Relaxed point defects in MgSiBe3N4 (P21/m)

Each is one defect in a periodic cell, named by the atoms that it adds and removes. Nearby atoms may have rearranged, and its site needn't be the most stable one. Unless it was free, the lattice is the bulk crystal's, which may come from another functional.

One interstitial H atom (Be12HMg4N16Si4, net moment 1 μB), relaxed in r2SCAN with the lattice free:
37
Lattice="0.0129 5.7571 0.0125 5.1176 -8.6246 0.0251 -5.1495 17.2392 -9.8803" pbc="T T T"
Mg -3.852 15.018 -9.775
Mg -3.84 17.975 -9.757
N 0.395 7.867 -8.515
N 0.171 10.749 -8.454
N -2.173 12.174 -8.522
N -2.163 15.07 -8.53
Be -2.962 16.448 -7.813
Si -0.578 9.222 -7.724
Si -0.573 12.274 -7.719
Be -2.58 13.636 -7.595
H 1.795 3.176 -6.267
N -3.089 10.807 -6.114
N -0.415 6.422 -6.014
N -0.422 9.353 -6.013
N -2.97 13.651 -6
Be 0.493 5.02 -5.71
Be 0.388 7.854 -5.608
Be -2.157 9.327 -5.608
Be -2.012 12.338 -5.514
Be 2.164 2.169 -4.152
Be 2.157 5.045 -4.187
Be -0.497 9.364 -4.188
Be -0.468 6.416 -4.133
N 2.964 0.738 -3.85
N 2.998 3.592 -3.822
N 0.422 5.01 -3.798
N 0.416 7.898 -3.811
Be 2.866 -2.149 -2.213
Be 2.857 0.705 -2.223
Si 0.449 2.143 -2.135
Si 0.483 5.016 -2.117
N 2.079 -0.732 -1.432
N 2.061 2.145 -1.415
N -0.376 3.581 -1.44
N -0.369 6.456 -1.435
Mg 3.735 -3.615 -0.086
Mg 3.745 -0.73 -0.022
